Relaxed point defects in Bi2Se3O10 (C2/c)

Each is one defect in a periodic cell, named by the atoms that it adds and removes. Nearby atoms may have rearranged, and its site needn't be the most stable one. Unless it was free, the lattice is the bulk crystal's, which may come from another functional.

Ti in place of one Bi atom (Bi11O60Se18Ti, charge -2, atomic moments summing to 0.8 μB), loosely relaxed in r2SCAN:
90
Lattice="-4.8414 3.7842 -7.4441 3.1556 -7.5684 -7.4482 -7.9969 -11.3526 0.0041" pbc="T T T"
Se -2.381 -4.007 -13.225
O -4.487 -8.415 -13.081
O -8.505 -12.494 -13.013
Bi -5.699 -10.124 -12.339
O -5.994 -13.53 -12.081
O -6.199 -5.781 -11.907
O -2.23 -5.095 -11.914
Se -9.115 -12.008 -11.497
O -6.573 -8.297 -11.263
O -7.996 -10.702 -11.181
Se -5.38 -14.65 -10.941
Se -5.591 -6.937 -10.816
O -3.848 -9.513 -10.608
O -3.901 -2.158 -10.622
O -8.506 -13.228 -10.446
Bi -0.768 -4.952 -10.177
Bi -8.957 -8.818 -10.074
O -5.476 -11.328 -9.707
O -5.407 -4.076 -9.693
O -6.007 -14.13 -9.442
O -9.729 -10.692 -9.254
Se -4.141 -10.448 -9.279
O -6.4 -6.642 -9.327
Se -4.114 -3.119 -9.284
O -10.987 -8.241 -9.21
O -1.939 -6.636 -9.236
O -2.757 -4.005 -8.955
O -2.825 -11.366 -8.86
Bi -7.348 -12.568 -8.601
Bi 0.785 -8.538 -8.52
Bi -7.41 -4.869 -8.455
O -7.717 -9.147 -8.198
O 0.618 -5.629 -8.238
O -7.532 -1.623 -8.213
O -4.415 -9.556 -7.901
O -4.4 -2.294 -7.881
Se -2.747 -6.903 -7.75
Se -2.638 0.348 -7.788
O -0.036 -3.148 -7.596
Se -2.666 -14.418 -7.543
O -0.155 -10.506 -7.532
O -1.699 -1.128 -7.548
O -8.339 -6.663 -7.341
Se -6.886 -15.76 -7.171
O -1.773 -8.25 -7.245
O -5.366 2.569 -7.16
O -5.329 -12.988 -7.096
Se -7.146 -8.005 -7.083
Se -6.995 -0.384 -7.144
O -9.408 -4.104 -6.901
O -5.504 -5.536 -6.835
O -2.102 -5.745 -6.669
O -9.971 -10.029 -6.636
O -2.262 -13.091 -6.518
Bi -2.595 -10.134 -6.308
Ti -10.251 -6.157 -6.303
Bi -2.439 -2.795 -6.289
O -7.072 -11.432 -5.991
O -11.081 -7.569 -5.968
O 0.708 -7.754 -5.945
O -6.854 -3.516 -5.927
Se -5.661 -12.236 -5.662
O 0.438 -4.83 -5.657
O -7.676 -8.559 -5.582
Se -5.68 -4.588 -5.491
O -3.62 -1.056 -5.542
O -3.806 -8.469 -5.395
O -4.459 -11.206 -5.169
O -4.262 -3.826 -5.086
Bi -0.827 -6.51 -4.892
Bi -8.766 -10.367 -4.56
O -1.126 -2.05 -4.567
O -5.815 -13.304 -4.411
O -6.029 -5.412 -4.104
Se -4.313 -0.586 -4.043
Se -4.44 -8.015 -3.879
O -1.679 -4.508 -3.855
O -9.598 -8.46 -3.638
O -3.299 -6.711 -3.557
O -3.166 0.711 -3.645
Se -0.603 -3.211 -3.415
O -6.929 -9.831 -3.175
O -3.785 -1.745 -2.946
O -3.829 -9.183 -2.794
Bi -3.979 -4.814 -2.542
O -0.714 -0.078 -2.397
O -1.386 -2.81 -1.952
Se -7.141 -10.668 -1.704
O -5.147 -6.501 -1.62
O -6.101 -9.567 -0.686

W in place of one Bi atom (Bi11O60Se18W, charge +1), loosely relaxed in r2SCAN:
90
Lattice="-4.8414 3.7842 -7.4441 3.1556 -7.5684 -7.4482 -7.9969 -11.3526 0.0041" pbc="T T T"
O -2.527 -5.552 -14.284
O -8.462 -12.683 -13.079
O -4.411 -8.392 -13.144
Se -2.475 -4.336 -13.092
Bi -5.594 -10.044 -12.321
O -5.996 -13.532 -12.169
O -6.152 -5.761 -11.924
O -2.577 -5.224 -11.639
Se -9.093 -12.051 -11.53
O -8.053 -10.68 -11.414
O -6.56 -8.266 -11.267
O -0.012 -6.879 -11.004
Se -5.562 -6.897 -10.812
O -3.884 -9.519 -10.621
O -8.402 -13.191 -10.499
O -3.851 -2.025 -10.513
Bi -8.903 -8.84 -10.236
Bi -0.952 -5.018 -10.019
O -5.564 -11.276 -9.712
O -5.378 -3.971 -9.732
O -5.854 -14.114 -9.495
O -9.63 -10.742 -9.34
Se -4.19 -10.45 -9.28
O -6.391 -6.574 -9.333
O -2.164 -6.645 -9.215
Se -4.096 -3.025 -9.217
O -10.916 -8.298 -9.095
O -2.904 -11.416 -8.899
O -2.76 -3.928 -8.848
Bi -7.298 -12.613 -8.554
Bi -7.279 -4.701 -8.58
Bi 0.698 -8.638 -8.354
O -7.734 -9.054 -8.259
O -7.496 -1.703 -8.302
O 0.287 -5.735 -8.157
O -4.429 -9.566 -7.894
Se -2.599 0.258 -7.933
O -4.433 -2.266 -7.792
O -0.151 -10.629 -7.717
Se -2.802 -7.01 -7.665
O -0.01 -3.199 -7.707
Se -2.699 -14.314 -7.571
O -1.676 -1.171 -7.594
O -1.712 -8.339 -7.312
O -8.396 -6.546 -7.317
Se 1.016 -4.532 -7.22
Se -6.936 -0.465 -7.244
Se -7.186 -7.985 -7.104
O -5.395 -13.053 -7.027
O -5.461 -5.448 -6.949
O -9.493 -4.137 -6.947
O -9.977 -10.059 -6.755
O -2.158 -13.038 -6.584
O -2.177 -5.842 -6.587
Bi -2.579 -10.158 -6.304
W -10.085 -6.067 -6.343
O -10.752 -7.628 -6.22
Bi -2.44 -2.813 -6.214
O -7.109 -11.38 -6.071
O -6.9 -3.543 -5.975
O 0.736 -7.61 -5.946
O 0.348 -4.726 -5.652
Se -5.731 -12.21 -5.642
O -7.779 -8.594 -5.645
Se -5.683 -4.582 -5.554
O -3.489 -1.016 -5.483
O -3.737 -8.452 -5.428
O -4.489 -11.217 -5.175
O -4.314 -3.769 -5.072
Bi -8.961 -10.396 -4.823
Bi -0.864 -6.392 -4.804
O -1.037 -1.938 -4.598
O -5.924 -13.206 -4.336
O -6.04 -5.486 -4.224
Se -4.265 -0.641 -3.986
Se -4.394 -7.995 -3.918
O -1.723 -4.359 -3.832
O -9.624 -8.451 -3.689
Se -8.497 -7.19 -3.495
O -3.261 -6.697 -3.548
Se -0.515 -3.123 -3.457
O -6.945 -10.065 -3.266
O -3.733 -1.811 -2.898
O -3.812 -9.163 -2.82
Bi -4.002 -4.768 -2.557
O -1.066 -2.549 -1.97
Se -6.94 -10.681 -1.736
O -5.173 -6.498 -1.648
O -8.471 -10.826 -1.197
O -6.124 -9.556 -0.75

W in place of one Bi atom (Bi11O60Se18W, charge -1), loosely relaxed in r2SCAN:
90
Lattice="-4.8414 3.7842 -7.4441 3.1556 -7.5684 -7.4482 -7.9969 -11.3526 0.0041" pbc="T T T"
Se -2.403 -4.155 -13.309
O -8.468 -12.612 -13.026
O -4.414 -8.316 -12.999
Bi -5.644 -9.991 -12.195
O -5.96 -13.465 -12.064
O -2.226 -5.215 -11.984
O -6.202 -5.627 -11.889
Se -9.061 -12.011 -11.504
O -7.982 -10.679 -11.298
O -6.63 -8.107 -11.256
Se -5.384 -14.664 -10.946
Se -5.577 -6.802 -10.821
O -3.748 -2.241 -10.777
O -8.455 -13.205 -10.444
O -3.991 -9.242 -10.345
Bi -0.793 -5.004 -10.165
Bi -9.04 -8.762 -10.135
O -5.45 -3.914 -9.797
O -5.466 -11.303 -9.723
O -5.953 -14.133 -9.442
Se -4.073 -3.07 -9.382
O -9.62 -10.708 -9.303
O -6.279 -6.471 -9.278
Se -4.193 -10.388 -9.175
O -11.032 -8.266 -9.242
O -1.936 -6.691 -9.246
O -2.832 -4.081 -8.97
O -2.817 -11.254 -8.881
Bi -7.325 -12.584 -8.588
Bi 0.657 -8.652 -8.603
Bi -7.322 -4.689 -8.571
O 0.65 -5.666 -8.326
O -7.733 -8.957 -8.231
O -7.507 -1.664 -8.105
O -10.696 -5.574 -8.014
O -4.346 -2.16 -8.035
Se -2.598 0.324 -7.879
Se -2.789 -6.938 -7.781
O -4.548 -9.699 -7.699
O -0.034 -3.186 -7.652
O -1.659 -1.137 -7.586
O -0.205 -10.546 -7.532
Se -2.629 -14.277 -7.373
Se -6.895 -15.807 -7.218
O -1.847 -8.295 -7.243
O -8.301 -6.488 -7.241
O -5.422 2.411 -7.239
O -5.315 -12.953 -7.085
Se -7.123 -7.932 -7.055
Se -6.983 -0.358 -7.1
O -5.555 -5.302 -6.908
O -9.978 -10.026 -6.724
O -2.143 -5.787 -6.695
O -9.342 -3.921 -6.624
O -2.206 -12.911 -6.429
W -10.101 -6.026 -6.425
Bi -2.465 -2.841 -6.379
Bi -2.656 -10.156 -6.226
O -10.796 -7.576 -6.184
O -7.147 -11.491 -5.993
O 0.717 -7.821 -6.009
O 0.404 -4.906 -5.734
Se -5.715 -12.253 -5.643
O -7.668 -8.554 -5.597
O -6.712 -3.339 -5.569
O -3.61 -1.077 -5.593
Se -5.622 -4.557 -5.426
O -3.876 -8.459 -5.316
O -4.555 -11.208 -5.077
O -4.128 -3.93 -5.038
Bi -0.848 -6.603 -4.947
Bi -8.845 -10.367 -4.646
O -1.187 -2.253 -4.623
O -5.857 -13.358 -4.424
O -5.919 -5.571 -4.162
Se -4.343 -0.599 -4.117
Se -4.47 -8.089 -3.768
O -1.615 -4.719 -3.771
O -9.656 -8.417 -3.705
O -3.187 0.689 -3.673
Se -0.663 -3.321 -3.4
O -3.263 -6.859 -3.328
O -7.083 -9.932 -3.195
O -3.866 -1.763 -3.003
O -3.833 -9.313 -2.752
O -0.747 -0.365 -2.55
Bi -3.883 -4.85 -2.466
O -1.612 -2.966 -2.011
Se -7.408 -10.864 -1.788
O -5.141 -6.456 -1.466

W in place of one Bi atom (Bi11O60Se18W, charge -3), loosely relaxed in r2SCAN:
90
Lattice="-4.8414 3.7842 -7.4441 3.1556 -7.5684 -7.4482 -7.9969 -11.3526 0.0041" pbc="T T T"
O -2.278 -5.034 -14.497
Se -2.688 -4.056 -13.148
O -4.487 -8.608 -13.046
O -8.883 -12.261 -12.923
O -8.329 -14.983 -12.745
O -6.232 -13.436 -12.289
Bi -5.732 -10.34 -12.02
O -5.966 -5.954 -11.972
O -2.634 -5.146 -11.829
Se -9.393 -11.713 -11.396
O -8.266 -10.373 -11.237
Se -5.5 -14.489 -11.073
O -6.515 -8.41 -11.095
O -0.088 -6.756 -11.147
Se -5.308 -7.075 -10.958
O -3.765 -2.05 -10.758
O -3.866 -10.194 -10.718
O -8.668 -12.852 -10.348
Bi -0.932 -4.908 -10.239
Bi -8.681 -8.55 -10.023
O -5.989 -11.179 -9.905
O -5.311 -3.873 -9.836
O -6.136 -13.992 -9.575
Se -4.109 -11.287 -9.398
O -5.763 -6.595 -9.363
O -2.21 -6.56 -9.365
Se -4.023 -2.929 -9.382
O -9.996 -10.217 -9.108
O -2.239 -11.195 -8.896
O -2.7 -3.813 -8.937
Bi -7.345 -12.364 -8.607
Bi -7.012 -4.971 -8.603
Bi 0.712 -8.652 -8.487
O 0.288 -5.607 -8.351
O -7.53 -9.14 -8.205
O -7.508 -1.721 -8.216
O -4.388 -10.352 -7.965
O -4.353 -2.03 -8.039
Se -2.844 -7.103 -7.869
O -4.208 -17.372 -7.7
O -1.82 -8.478 -7.658
O -0.187 -3.107 -7.652
Se -2.878 -14.429 -7.636
Se -2.698 0.582 -7.645
O 0.032 -10.598 -7.463
O -9.889 -7.158 -7.484
O -1.693 -0.863 -7.488
Se 0.916 -4.403 -7.322
O -7.385 -6.652 -7.218
O -5.052 -5.076 -7.109
Se -6.93 -0.582 -7.064
Se -6.745 -8.212 -6.988
O -9.893 -4.41 -7.044
O -5.547 -13.179 -6.798
O -2.307 -13.188 -6.655
Bi -2.472 -10.484 -6.721
O -2.203 -6.01 -6.708
O -9.993 -9.798 -6.472
Bi -2.457 -2.637 -6.354
W -10.739 -6.196 -6.321
O 0.447 -7.838 -6.095
O -6.887 -11.095 -6.008
O -7.063 -3.876 -5.971
O 0.347 -4.866 -5.77
Se -5.577 -4.516 -5.632
O -3.577 -0.886 -5.596
Se -5.696 -12.148 -5.514
O -3.535 -8.669 -5.47
O -7.634 -8.509 -5.545
O -4.278 -11.373 -5.149
O -4.471 -3.416 -5.081
Bi -0.969 -6.496 -4.914
O -1.079 -1.973 -4.674
Bi -8.722 -10.238 -4.645
O -5.671 -5.655 -4.432
O -6.106 -12.866 -4.084
Se -4.283 -0.565 -4.059
O -1.713 -4.424 -3.957
Se -4.172 -8.377 -3.928
O -9.565 -8.376 -3.688
Se -0.556 -3.186 -3.556
O -3.101 -7.101 -3.433
O -3.593 -1.704 -3.05
O -6.839 -9.802 -2.967
O -3.56 -9.601 -2.835
Bi -4.004 -4.966 -2.507
O -0.826 0.234 -2.152
O -1.142 -2.703 -2.034
Se -7.202 -10.857 -1.706
O -5.245 -6.624 -1.701

W in place of one Bi atom (Bi11O60Se18W, charge -2, atomic moments summing to 0.8 μB), loosely relaxed in r2SCAN:
90
Lattice="-4.8414 3.7842 -7.4441 3.1556 -7.5684 -7.4482 -7.9969 -11.3526 0.0041" pbc="T T T"
Se -2.461 -4.144 -13.248
O -8.458 -12.602 -13.013
O -4.468 -8.29 -13.006
Bi -5.668 -9.982 -12.202
O -5.934 -13.492 -12.081
O -6.187 -5.621 -11.918
O -2.279 -5.188 -11.903
Se -9.048 -12.031 -11.479
O -7.995 -10.675 -11.271
O -6.653 -8.094 -11.24
Se -5.587 -6.794 -10.83
O -3.793 -2.462 -10.74
O -8.391 -13.213 -10.445
O -4.002 -9.23 -10.342
Bi -9.068 -8.778 -10.106
Bi -0.779 -4.978 -10.134
O -5.438 -11.335 -9.766
O -5.818 -3.607 -9.827
O -5.914 -14.168 -9.456
O -9.698 -10.715 -9.307
O -1.995 -6.629 -9.286
O -6.262 -6.391 -9.299
Se -4.027 -3.412 -9.346
Se -4.191 -10.398 -9.195
O -11.058 -8.251 -9.226
O -2.807 -11.256 -8.913
O -2.322 -3.764 -8.905
Bi -7.376 -4.598 -8.651
Bi -7.259 -12.609 -8.573
Bi 0.637 -8.629 -8.594
O -7.708 -8.991 -8.255
O 0.64 -5.656 -8.25
O -7.556 -1.632 -8.115
O -10.681 -5.574 -8.008
O -4.27 -2.461 -7.966
Se -2.803 -6.942 -7.793
Se -2.605 0.276 -7.849
O -4.57 -9.753 -7.71
O -7.915 -14.504 -7.551
O -1.6 -1.13 -7.556
O -0.224 -10.519 -7.528
Se -2.628 -14.293 -7.386
O -1.863 -8.345 -7.369
O -8.355 -6.583 -7.245
O -5.466 2.416 -7.173
Se -6.856 -15.836 -7.122
O -5.259 -12.948 -7.091
Se -7.138 -7.94 -7.069
Se -7.014 -0.345 -7.104
O -5.627 -5.235 -6.959
O -10 -10.022 -6.728
O -2.184 -5.829 -6.688
O -9.357 -3.926 -6.598
Bi -2.433 -2.91 -6.49
O -2.227 -12.919 -6.439
W -10.102 -6.049 -6.414
Bi -2.626 -10.145 -6.265
O -10.856 -7.569 -6.161
O -7.113 -11.5 -6.016
O 0.667 -7.823 -5.944
Se -5.682 -12.251 -5.65
O -7.626 -8.607 -5.611
O 0.404 -4.889 -5.65
O -3.589 -1.128 -5.627
Se -5.649 -4.518 -5.463
O -6.7 -3.257 -5.544
O -3.866 -8.441 -5.4
O -4.535 -11.204 -5.072
O -4.132 -3.956 -5.076
Bi -0.832 -6.603 -4.742
Bi -8.852 -10.408 -4.647
O -1.163 -2.207 -4.581
O -5.84 -13.365 -4.44
O -5.976 -5.552 -4.223
Se -4.301 -0.636 -4.151
Se -4.509 -8.078 -3.869
O -9.586 -8.439 -3.731
O -1.674 -4.659 -3.748
O -3.164 0.642 -3.71
Se -8.488 -7.12 -3.515
O -3.355 -6.808 -3.427
Se -0.664 -3.282 -3.385
O -7.082 -9.914 -3.186
O -3.839 -1.795 -3.007
O -3.847 -9.275 -2.845
Bi -3.891 -4.808 -2.526
O -0.766 -0.306 -2.515
O -1.57 -2.92 -1.959
Se -7.411 -10.825 -1.769
O -5.114 -6.471 -1.47

W in place of one Bi atom (Bi11O60Se18W, atomic moments summing to 0.9 μB), loosely relaxed in r2SCAN:
90
Lattice="-4.8414 3.7842 -7.4441 3.1556 -7.5684 -7.4482 -7.9969 -11.3526 0.0041" pbc="T T T"
Se -2.437 -4.104 -13.22
O -8.471 -12.635 -13.011
O -4.453 -8.33 -13.023
Bi -5.622 -10.031 -12.242
O -5.985 -13.475 -12.121
O -6.225 -5.7 -11.878
O -2.254 -5.2 -11.925
Se -9.081 -12.043 -11.475
O -7.999 -10.707 -11.286
O -6.616 -8.204 -11.238
Se -5.603 -6.856 -10.8
O -3.78 -2.229 -10.71
O -3.962 -9.335 -10.455
O -8.459 -13.226 -10.429
Bi -8.949 -8.816 -10.177
Bi -0.805 -4.996 -10.129
O -5.45 -3.953 -9.766
O -5.476 -11.315 -9.721
O -5.925 -14.119 -9.468
O -9.663 -10.715 -9.301
O -6.37 -6.527 -9.288
Se -4.078 -3.102 -9.333
Se -4.184 -10.404 -9.212
O -10.97 -8.227 -9.226
O -1.891 -6.704 -9.233
O -2.825 -4.112 -8.96
O -2.82 -11.279 -8.883
Bi -7.301 -12.592 -8.562
Bi -7.347 -4.69 -8.591
Bi 0.664 -8.615 -8.507
O 0.655 -5.67 -8.271
O -7.724 -9.015 -8.236
O -7.543 -1.634 -8.149
O -4.34 -2.22 -7.966
Se -2.593 0.296 -7.863
O -4.513 -9.646 -7.767
Se -2.757 -6.947 -7.769
O -0.006 -3.183 -7.638
O -1.64 -1.141 -7.563
O -0.179 -10.511 -7.519
Se -2.682 -14.301 -7.442
O -1.811 -8.312 -7.26
O -8.404 -6.539 -7.286
Se -6.884 -15.809 -7.177
O -5.391 2.521 -7.181
O -5.334 -12.98 -7.07
Se -7.163 -7.939 -7.084
Se -6.991 -0.37 -7.116
O -5.568 -5.363 -6.93
O -9.421 -4.033 -6.777
O -9.961 -10.025 -6.718
O -2.123 -5.801 -6.677
O -2.209 -12.979 -6.471
W -10.15 -6.077 -6.4
Bi -2.638 -10.156 -6.259
Bi -2.424 -2.833 -6.306
O -10.806 -7.624 -6.098
O -7.126 -11.461 -6.004
O 0.683 -7.816 -5.953
O 0.397 -4.87 -5.686
O -6.753 -3.365 -5.714
Se -5.713 -12.247 -5.635
O -7.697 -8.556 -5.617
O -3.559 -1.062 -5.574
Se -5.646 -4.558 -5.483
O -3.833 -8.452 -5.35
O -4.525 -11.219 -5.097
O -4.17 -3.905 -5.075
Bi -0.862 -6.546 -4.887
Bi -8.884 -10.338 -4.7
O -1.138 -2.152 -4.566
O -5.87 -13.327 -4.395
O -5.963 -5.52 -4.181
Se -4.297 -0.593 -4.093
Se -4.466 -8.063 -3.821
O -1.659 -4.616 -3.774
O -9.63 -8.411 -3.71
O -3.158 0.722 -3.69
Se -8.524 -7.091 -3.514
O -3.265 -6.833 -3.36
Se -0.625 -3.273 -3.377
O -6.976 -9.826 -3.212
O -3.799 -1.746 -2.978
O -3.877 -9.277 -2.767
Bi -3.944 -4.84 -2.51
O -0.707 -0.164 -2.44
O -1.468 -2.856 -1.952
Se -7.245 -10.773 -1.847
O -5.192 -6.466 -1.534
O -6.066 -9.501 -0.584

Ru in place of one Se atom (Bi12O60RuSe17, charge -4), loosely relaxed in r2SCAN:
90
Lattice="-4.8414 3.7842 -7.4441 3.1556 -7.5684 -7.4482 -7.9969 -11.3526 0.0041" pbc="T T T"
O -2.868 -5.839 -14.16
Se -2.413 -4.416 -13.345
O -4.485 -8.676 -13.196
O -7.676 -11.916 -12.963
O -8.731 -14.083 -12.155
Bi -5.913 -10.47 -12.246
O -5.666 -13.341 -12.09
O -6.054 -5.898 -12.109
O -2.544 -4.878 -11.709
Ru -8.853 -12.171 -11.468
O -9.884 -10.667 -11.537
O -6.608 -8.372 -11.442
Se -1.107 -7.92 -11.407
Se -5.425 -7.11 -11.079
Se -5.329 -14.512 -10.9
O -3.703 -2.078 -10.77
O -7.62 -10.793 -10.62
O -3.895 -9.369 -10.446
Bi -0.756 -4.126 -10.353
Bi -8.885 -9.005 -10.243
O -8.86 -13.157 -9.812
O -5.12 -11.618 -9.846
O -5.281 -3.873 -9.741
O -6.316 -14.073 -9.578
O -5.979 -6.676 -9.531
Se -3.962 -2.944 -9.385
Se -4.019 -10.513 -9.282
O -1.798 -6.786 -9.118
O -10.349 -10.295 -9.046
O -10.782 -7.562 -8.997
O -2.588 -11.246 -8.922
O -2.668 -3.898 -8.947
Bi -7.223 -12.205 -8.585
Bi -7.205 -4.98 -8.621
Bi 0.476 -8.883 -8.437
O -7.567 -9.344 -8.254
O 0.359 -5.05 -8.313
O -7.537 -1.993 -8.335
O -4.201 -1.974 -8.067
O -4.292 -17.137 -7.777
O -0.239 -10.929 -7.797
O -4.498 -9.885 -7.819
Se -2.708 -7.214 -7.802
Se -2.71 -14.615 -7.73
O -7.946 -6.801 -7.585
O -9.486 -4.521 -7.628
Se -2.897 0.683 -7.516
O -7.98 -13.99 -7.259
O -1.769 -8.656 -7.318
Se -6.909 -8.17 -7.229
Se -7.006 -0.73 -7.243
Se -7.049 -15.461 -7.077
O -5.317 -12.835 -7.144
O -9.627 -11.829 -7.065
O -5.234 -5.527 -7.103
O -2.067 -13.409 -6.686
O -2.2 -6.13 -6.564
O -10.324 -9.4 -6.487
Bi -10.317 -6.347 -6.294
Bi -2.379 -2.474 -6.304
Bi -2.713 -10.444 -6.235
O 0.97 -7.308 -6.214
O -6.955 -11.135 -6.066
O -6.9 -3.85 -6.023
O -7.602 -8.496 -5.698
Se -5.52 -4.698 -5.696
O 0.036 -4.6 -5.681
Se -5.901 -12.399 -5.613
O -3.758 -0.939 -5.514
O -3.832 -8.692 -5.433
O -4.247 -3.726 -5.281
O -4.518 -11.577 -4.963
Bi -8.874 -10.157 -4.892
Bi -0.756 -6.497 -4.924
O -1.177 -2.061 -4.464
O -5.692 -5.688 -4.382
O -9.604 -8.177 -4.006
Se -4.374 -8.249 -3.876
O -1.688 -4.638 -3.756
O -3.087 0.869 -3.728
O -3.203 -6.997 -3.486
Se -0.604 -3.304 -3.414
O -7.257 -9.538 -3.075
O -3.742 -1.655 -2.977
O -3.726 -9.468 -2.881
Bi -3.939 -5.015 -2.586
O -1.259 -2.869 -1.922
O -0.651 -0.106 -1.912
O -5.451 -6.456 -1.829
Se -7.33 -10.49 -1.714

Ru in place of one Se atom (Bi12O60RuSe17, charge -2), loosely relaxed in r2SCAN:
90
Lattice="-4.8414 3.7842 -7.4441 3.1556 -7.5684 -7.4482 -7.9969 -11.3526 0.0041" pbc="T T T"
O -2.602 -5.737 -14.335
Se -2.337 -4.401 -13.312
O -4.498 -8.641 -13.152
O -7.688 -11.906 -12.944
Bi -5.901 -10.344 -12.25
O -8.785 -13.957 -12.114
O -5.952 -5.829 -12.119
O -5.771 -13.326 -11.98
O -10.346 -11.471 -11.902
O -2.566 -5.027 -11.741
Ru -8.891 -12.155 -11.521
Se -1.156 -7.87 -11.462
O -6.56 -8.291 -11.413
Se -5.345 -7.042 -11.072
O -0.044 -6.563 -11.122
Se -5.374 -14.517 -10.822
O -7.817 -10.658 -10.763
O -3.758 -2.139 -10.813
O -3.907 -9.441 -10.558
Bi -0.824 -4.513 -10.233
Bi -8.626 -8.668 -9.985
O -8.729 -13.001 -9.88
O -5.203 -11.564 -9.741
O -5.337 -3.87 -9.731
O -5.913 -6.632 -9.522
O -6.24 -14.093 -9.427
Se -4.023 -2.929 -9.389
Se -4.017 -10.493 -9.303
O -10.118 -10.198 -9.208
O -1.982 -6.576 -9.194
O -2.584 -11.255 -8.969
O -10.654 -7.517 -8.998
O -2.715 -3.829 -8.894
Bi -7.185 -4.984 -8.616
Bi 0.604 -8.798 -8.462
Bi -7.203 -12.227 -8.427
O 0.362 -5.225 -8.337
O -7.617 -1.854 -8.297
O -7.349 -9.399 -8.128
O -4.282 -1.903 -8.117
O -4.362 -9.757 -7.855
O -4.342 -17.296 -7.766
Se -2.77 -7.076 -7.806
Se -2.723 -14.618 -7.745
Se -10.74 -10.621 -7.69
O -0.262 -10.715 -7.576
O -7.911 -6.883 -7.613
O -9.537 -4.569 -7.631
O -8.077 -14.111 -7.387
O -1.701 -8.478 -7.365
O -9.569 -11.868 -7.237
Se -7.057 -0.631 -7.208
Se -7.073 -15.53 -7.145
Se -6.813 -8.159 -7.096
O -5.244 -5.43 -7.116
O -5.438 -12.957 -6.917
O -2.052 -13.414 -6.716
O -10.176 -9.409 -6.607
O -2.24 -6.007 -6.589
Bi -2.47 -10.313 -6.383
Bi -2.443 -2.447 -6.381
Bi -10.3 -6.34 -6.263
O 1.01 -7.38 -6.224
O -7.002 -3.865 -6.02
O -6.972 -11.233 -5.797
O 0.061 -4.661 -5.735
Se -5.568 -4.622 -5.702
O -7.576 -8.486 -5.606
O -3.595 -0.756 -5.526
Se -6.022 -12.592 -5.366
O -3.772 -8.721 -5.431
O -4.359 -3.568 -5.291
Bi -0.752 -6.542 -4.969
Bi -8.867 -10.133 -4.841
O -4.614 -11.924 -4.643
O -1.232 -2.146 -4.511
O -5.672 -5.658 -4.413
Se -4.336 -8.337 -3.878
O -9.671 -8.183 -3.924
O -1.713 -4.731 -3.825
O -3.202 -7.066 -3.428
Se -0.71 -3.363 -3.429
O -7.221 -9.516 -3.052
O -3.779 -1.521 -2.978
O -3.654 -9.56 -2.894
Bi -3.97 -5.062 -2.659
O -0.489 -0.25 -2.089
O -1.545 -2.987 -1.992
O -5.469 -6.489 -1.848
Se -7.259 -10.54 -1.749

Ru in place of one Se atom (Bi12O60RuSe17), loosely relaxed in r2SCAN:
90
Lattice="-4.8414 3.7842 -7.4441 3.1556 -7.5684 -7.4482 -7.9969 -11.3526 0.0041" pbc="T T T"
O -2.28 -5.42 -14.319
O -4.396 -8.545 -13.133
Se -2.52 -4.452 -13
O -8.092 -12.084 -12.828
O -9.195 -14.875 -12.616
Bi -5.755 -10.152 -12.294
O -5.995 -5.656 -12.063
O -5.893 -13.356 -11.904
O -2.8 -5.307 -11.608
O -6.496 -8.115 -11.472
Ru -9.048 -11.597 -11.27
O -7.854 -10.166 -11.169
O -0.102 -6.702 -11.123
Se -5.379 -6.832 -10.993
Se -5.385 -14.591 -10.837
O -3.77 -2.12 -10.695
O -3.968 -9.408 -10.489
O -8.543 -12.91 -10.249
Bi -8.514 -8.358 -10.005
Bi -0.869 -4.912 -10.025
O -5.33 -11.486 -9.688
O -5.346 -3.919 -9.714
O -6.181 -6.577 -9.502
O -6.142 -14.225 -9.355
O -9.638 -10.465 -9.418
O -10.925 -8.053 -9.349
Se -4.04 -2.978 -9.31
Se -4.102 -10.467 -9.234
O -1.989 -6.649 -9.175
O -2.7 -11.285 -8.909
O -2.724 -3.878 -8.837
Bi 0.649 -8.752 -8.54
Bi -7.271 -4.835 -8.514
Bi -7.079 -12.435 -8.327
O -7.294 -9.199 -8.279
O -7.574 -1.808 -8.265
O 0.375 -5.472 -8.223
Se -10.546 -10.8 -7.965
O -4.323 -2.041 -7.977
O -4.42 -9.737 -7.774
Se -2.799 -7.103 -7.733
Se -2.747 -14.574 -7.632
O -0.145 -10.668 -7.605
O -8.021 -6.767 -7.589
O -8.038 -14.306 -7.452
O -9.575 -12.161 -7.459
O -1.751 -8.454 -7.334
O -9.546 -4.485 -7.342
Se -6.97 -0.572 -7.224
Se -6.853 -8.017 -7.134
O -5.308 -5.394 -7.053
Se 0.92 -4.359 -7.057
O -5.428 -12.994 -6.865
O -9.972 -9.618 -6.896
O -2.099 -13.321 -6.656
O -2.288 -5.991 -6.555
Bi -2.419 -2.619 -6.364
Bi -2.6 -10.278 -6.262
Bi -10.385 -6.311 -6.202
O -6.984 -11.191 -6.052
O 1.013 -7.308 -5.994
O -7 -3.78 -5.979
O -7.629 -8.459 -5.683
O -0.033 -4.71 -5.681
Se -5.596 -4.588 -5.631
O -3.466 -0.851 -5.527
O -3.796 -8.618 -5.386
Se -5.878 -12.319 -5.349
O -4.36 -3.574 -5.198
O -4.461 -11.476 -4.903
Bi -8.831 -10.149 -4.935
Bi -0.936 -6.52 -4.79
O -5.645 -14.937 -4.564
O -1.13 -2.142 -4.535
O -5.761 -5.595 -4.329
Se -4.278 -0.499 -4.06
O -9.675 -8.269 -3.896
Se -4.421 -8.185 -3.861
O -1.75 -4.645 -3.714
O -3.237 -6.937 -3.446
Se -0.617 -3.329 -3.425
O -7.029 -9.717 -3.319
O -3.69 -1.658 -2.955
O -3.838 -9.382 -2.782
Bi -4.036 -4.984 -2.57
O -0.742 0.006 -2.276
Se -7.253 -10.672 -1.973
O -1.261 -2.821 -1.927
O -5.395 -6.554 -1.748
O -7.253 -9.786 -0.577
